Relaxed surfaces of NaAlMn3O8 (P-1)

Miller indices refer to the conventional cell with roughly a = 7.1 Å, b = 7.1 Å, c = 5.7 Å, alpha = 78.3°, beta = 78.3°, gamma = 87.6°. A slab's termination, or an adsorbate's site, needn't be the most stable one. Unless it was free, the lattice is the bulk crystal's, which may come from another functional.

A (1-10) slab (12 Al, 36 Mn, 12 Na and 96 O atoms), relaxed in r2SCAN with the first 52 atoms held:
156
Lattice="9.9578 0 0 3.2442 10.8838 0 0 0 28.6427" pbc="T T F"
O 2.384 2.268 12.298
O 3.184 4.984 12.293
O 4.006 7.71 12.298
O 4.806 10.426 12.293
Na 5.52 1.35 12.575
Na 7.142 6.792 12.575
Al 8.445 0.468 13.349
Al 10.067 5.91 13.349
O 7.622 2.19 13.392
Mn 9.207 3.183 13.352
O 10.799 4.2 13.405
O 8.418 4.91 13.399
O 9.244 7.632 13.392
Mn 10.829 8.625 13.352
O 12.421 9.642 13.405
O 10.04 10.352 13.399
Mn 1.808 0.949 13.474
O 9.999 1.48 13.463
Mn 2.589 3.694 13.498
Mn 3.43 6.39 13.474
O 11.621 6.922 13.463
Mn 4.212 9.136 13.498
O 3.62 0.423 13.858
O 4.419 3.129 13.86
O 5.242 5.864 13.858
O 6.041 8.571 13.86
O 2.199 2.312 14.785
O 3.022 5.047 14.783
O 3.821 7.753 14.785
O 4.644 10.489 14.783
Mn 4.851 4.482 15.145
Mn 6.474 9.924 15.145
O 5.778 1.254 15.18
Mn 4.011 1.785 15.169
O 8.98 3.266 15.244
O 6.6 3.976 15.238
O 7.4 6.696 15.18
Mn 5.633 7.227 15.169
O 10.603 8.708 15.244
O 8.222 9.418 15.238
O 8.155 0.544 15.25
Al 7.332 2.266 15.293
Mn 8.191 4.993 15.291
O 9.777 5.986 15.25
Al 8.954 7.708 15.293
Mn 9.813 10.435 15.291
Na 10.257 1.384 16.067
Na 11.879 6.826 16.067
O 3.434 0.466 16.344
O 4.257 3.192 16.349
O 5.057 5.908 16.344
O 5.879 8.633 16.349
O 8.34 4.936 7.348
O 9.962 10.377 7.348
O 7.459 2.223 7.373
O 9.081 7.665 7.373
Na 1.356 4.063 7.785
Na 2.978 9.504 7.785
O 5.062 1.458 8.314
O 6.684 6.9 8.314
Mn 7.721 3.639 8.449
O 5.899 4.172 8.367
Mn 9.343 9.081 8.449
O 7.521 9.614 8.367
Mn 6.878 0.916 8.461
O 2.776 2.164 8.527
O 3.597 4.822 8.511
Mn 8.5 6.358 8.461
O 4.398 7.606 8.528
O 5.219 10.263 8.511
Mn 3.537 0.416 8.594
Mn 5.159 5.858 8.594
Al 4.429 3.13 8.699
Al 6.051 8.572 8.699
O 8.663 0.37 8.986
O 9.483 3.122 8.992
O 10.286 5.812 8.986
O 11.105 8.564 8.992
O 7.25 2.296 9.843
O 8.872 7.738 9.843
O 8.036 5.015 9.859
O 9.658 10.457 9.859
Mn 9.021 1.748 10.237
Mn 10.644 7.19 10.237
O 0.878 1.229 10.338
O 1.666 3.942 10.294
Mn 9.792 4.504 10.277
O 2.5 6.671 10.338
O 3.288 9.384 10.294
Mn 11.414 9.946 10.277
O 3.279 0.502 10.382
Mn 2.416 2.264 10.423
Al 3.208 4.954 10.435
O 4.901 5.944 10.382
Mn 4.038 7.706 10.423
Al 4.83 10.396 10.435
O 4.077 3.231 10.472
O 5.699 8.672 10.472
Na 6.652 3.915 11.438
Na 8.274 9.357 11.438
O 8.446 0.461 11.471
O 9.204 3.18 11.472
O 10.069 5.902 11.471
O 10.827 8.622 11.472
O 7.33 2.273 17.171
Na 10.746 4.261 17.205
O 8.194 4.996 17.17
O 8.952 7.715 17.171
Na 12.369 9.703 17.205
O 9.816 10.437 17.171
Mn 3.403 0.47 18.22
Al 4.233 3.222 18.207
O 3.364 4.945 18.171
Mn 5.025 5.912 18.22
Al 5.855 8.664 18.207
O 4.986 10.387 18.171
O 4.94 1.505 18.305
O 2.54 2.232 18.26
O 5.775 4.234 18.349
O 6.563 6.947 18.305
O 4.162 7.674 18.26
O 7.397 9.676 18.349
Mn 6.755 0.986 18.405
Mn 7.607 3.672 18.366
Mn 8.377 6.428 18.405
Mn 9.229 9.114 18.366
O 8.527 0.438 18.8
O 9.363 3.161 18.783
O 10.149 5.88 18.8
O 10.985 8.603 18.783
O 7.113 2.364 19.656
O 7.916 5.054 19.651
O 8.735 7.806 19.656
O 9.538 10.496 19.651
Al 3.012 5.045 19.944
Al 4.634 10.487 19.944
Mn 2.282 2.318 20.048
Mn 3.904 7.76 20.048
O 3.043 0.57 20.115
O 3.844 3.354 20.132
O 4.665 6.012 20.115
O 5.466 8.796 20.132
Mn 8.899 1.818 20.182
Mn 9.678 4.537 20.193
Mn 10.521 7.26 20.182
Mn 11.3 9.979 20.193
O 0.757 1.276 20.329
O 1.542 4.004 20.276
O 2.379 6.718 20.329
O 3.164 9.446 20.276
Na 6.085 4.113 20.857
Na 7.707 9.555 20.857
O 8.317 0.511 21.27
O 9.059 3.24 21.295
O 9.939 5.953 21.27
O 10.681 8.682 21.295

A (100) slab (8 Al, 24 Mn, 8 Na and 64 O atoms), relaxed in r2SCAN:
104
Lattice="6.9689 0 0 -2.3205 11.1174 0 0 0 27.7759" pbc="T T F"
O 1.918 1.832 7.47
O 1.318 4.657 7.456
O 0.758 7.391 7.47
O 0.157 10.215 7.456
Na 0.257 0.022 7.724
Na -0.904 5.58 7.724
Mn 2.322 3.402 8.345
Mn 1.162 8.96 8.345
Mn 2.977 0.618 8.368
Mn 1.817 6.177 8.368
O 3.764 2.254 8.912
O 3.208 5.016 8.881
O 2.604 7.813 8.912
O 2.048 10.574 8.881
O 6.244 1.3 9.493
O 5.653 4.085 9.505
O 5.084 6.859 9.493
O 4.492 9.644 9.505
O 1.818 0.379 9.711
O 0.658 5.938 9.711
O 1.273 3.173 9.756
O 0.112 8.732 9.756
Mn 5.02 2.514 10.279
Al 4.404 5.262 10.313
Mn 3.859 8.073 10.279
Al 3.244 10.82 10.313
Al 0.17 4.394 10.643
Al -0.99 9.953 10.643
Mn 0.718 1.596 10.674
Mn -0.443 7.155 10.674
O 4.473 0.934 11.184
O 3.927 3.72 11.232
O 3.313 6.493 11.184
O 2.767 9.279 11.232
O 0.135 0.042 11.504
O -0.454 2.802 11.505
O -1.025 5.601 11.504
O -1.614 8.361 11.505
O 2.048 1.871 11.996
O 1.47 4.66 11.974
O 0.887 7.43 11.996
O 0.31 10.219 11.974
Mn 3.372 0.692 12.614
Mn 2.747 3.478 12.624
Mn 2.211 6.25 12.614
Mn 1.587 9.037 12.624
Na 5.626 4.09 13.373
Na 4.466 9.648 13.373
O 4.001 2.291 13.482
O 3.419 5.053 13.487
O 2.841 7.849 13.482
O 2.258 10.611 13.487
O 2.39 0.506 14.288
O 1.807 3.268 14.294
O 1.23 6.065 14.288
O 0.647 8.827 14.294
Na 0.183 1.469 14.403
Na -0.978 7.028 14.403
Mn 3.062 2.081 15.152
Mn 2.437 4.867 15.161
Mn 1.901 7.639 15.152
Mn 1.277 10.426 15.162
O 4.339 0.899 15.802
O 3.761 3.688 15.78
O 3.178 6.457 15.802
O 2.601 9.246 15.78
O 6.263 2.757 16.27
O 5.674 5.516 16.272
O 5.102 8.316 16.27
O 4.513 11.075 16.272
O 1.882 1.838 16.544
O 0.721 7.397 16.544
O 1.336 4.624 16.592
O 0.175 10.183 16.592
Al 5.638 1.165 17.133
Mn 5.091 3.963 17.102
Al 4.478 6.723 17.133
Mn 3.931 9.521 17.102
Al 1.405 0.297 17.463
Mn 0.789 3.045 17.497
Al 0.244 5.856 17.463
Mn -0.371 8.603 17.497
O 4.536 2.385 18.02
O 3.376 7.944 18.02
O 3.991 5.179 18.065
O 2.83 10.738 18.065
O 0.156 1.473 18.27
O -0.435 4.259 18.283
O -1.004 7.032 18.27
O -1.595 9.818 18.283
O 2.601 0.543 18.895
O 2.044 3.305 18.864
O 1.44 6.102 18.895
O 0.884 8.864 18.864
Mn 3.486 2.157 19.431
Mn 2.832 4.941 19.408
Mn 2.326 7.716 19.431
Mn 1.672 10.499 19.408
Na 5.552 5.537 20.052
Na 4.392 11.096 20.052
O 4.491 0.902 20.32
O 3.89 3.727 20.306
O 3.331 6.461 20.319
O 2.73 9.286 20.306

A (010) slab (8 Al, 24 Mn, 8 Na and 64 O atoms), relaxed in r2SCAN with the first 44 atoms held:
104
Lattice="8.0566 0 0 -2.0397 9.6321 0 0 0 27.8907" pbc="T T F"
O 3.248 1.317 11.407
O 4.765 3.726 11.403
O 6.256 6.133 11.407
O -0.283 8.542 11.403
O 0.545 1.347 11.532
O 2.037 3.742 11.539
O 3.554 6.163 11.532
O 5.046 8.558 11.539
O 5.911 1.337 11.889
O -0.599 3.722 11.923
O 0.863 6.153 11.889
O 2.41 8.538 11.923
Mn 4.389 0.602 12.735
Al 5.928 3.011 12.701
Mn -0.659 5.418 12.735
Al 0.88 7.827 12.701
Na 1.134 2.619 13.548
Na 4.142 7.435 13.548
O 5.945 4.67 13.646
O 0.896 9.486 13.646
O 4.434 2.26 13.661
O -0.614 7.076 13.661
O 6.898 2.394 14.245
O 0.352 4.804 14.23
O 1.849 7.21 14.245
O 3.36 9.62 14.23
Na 3.652 4.445 14.343
Na -1.396 9.261 14.343
Mn 5.445 1.646 15.156
Al 6.914 4.053 15.19
Mn 0.397 6.462 15.156
Al 1.866 8.869 15.19
O 3.923 0.911 16.001
O 5.384 3.341 15.968
O -1.126 5.727 16.001
O 0.336 8.158 15.968
O 1.232 0.901 16.358
O 2.748 3.321 16.352
O 4.24 5.717 16.358
O 5.757 8.138 16.352
O 6.586 0.931 16.484
O 0.021 3.338 16.487
O 1.538 5.747 16.484
O 3.029 8.154 16.487
O 5.902 1.29 7.442
O 0.854 6.106 7.442
O -0.596 3.77 7.452
O 2.413 8.586 7.452
Na 1.858 3.883 7.67
Na 4.866 8.699 7.67
Mn 4.604 0.48 8.367
Al 6.168 2.848 8.392
Mn -0.444 5.296 8.367
Al 1.12 7.664 8.392
O 4.475 2.284 9.057
O 5.953 4.608 9.077
O -0.573 7.1 9.057
O 0.905 9.424 9.077
O 1.856 2.208 9.537
O 3.328 4.6 9.548
O 4.864 7.024 9.537
O -1.72 9.416 9.548
O 7.201 2.202 9.721
O 0.643 4.627 9.665
O 2.152 7.018 9.721
O 3.651 9.443 9.665
Mn 1.895 0.474 10.389
Mn 3.416 2.906 10.416
Mn 4.904 5.29 10.389
Mn -1.632 7.722 10.416
Mn 0.518 3.016 10.64
Mn 3.526 7.832 10.64
Mn 7.071 0.633 10.688
Mn 2.023 5.449 10.688
Mn 2.763 1.615 17.203
Mn 5.771 6.431 17.203
Mn 4.268 4.048 17.251
Mn -0.78 8.864 17.251
Mn -0.118 1.774 17.501
Mn 1.369 4.158 17.475
Mn 2.89 6.59 17.501
Mn 4.378 8.974 17.475
O 2.633 0.045 18.17
O 4.143 2.437 18.226
O 5.642 4.861 18.17
O -0.905 7.253 18.226
O 1.457 2.463 18.343
O 4.466 7.28 18.343
O 7.978 0.039 18.354
O 2.93 4.855 18.354
O 6.889 2.456 18.813
O 0.311 4.78 18.833
O 1.841 7.272 18.813
O 3.319 9.596 18.833
Mn 5.229 1.768 19.524
Al 6.674 4.216 19.499
Mn 0.181 6.584 19.524
Al 1.626 9.032 19.499
Na 2.928 3.181 20.221
Na 5.936 7.997 20.221
O 3.932 0.958 20.448
O 5.381 3.294 20.439
O -1.117 5.774 20.448
O 0.333 8.11 20.439
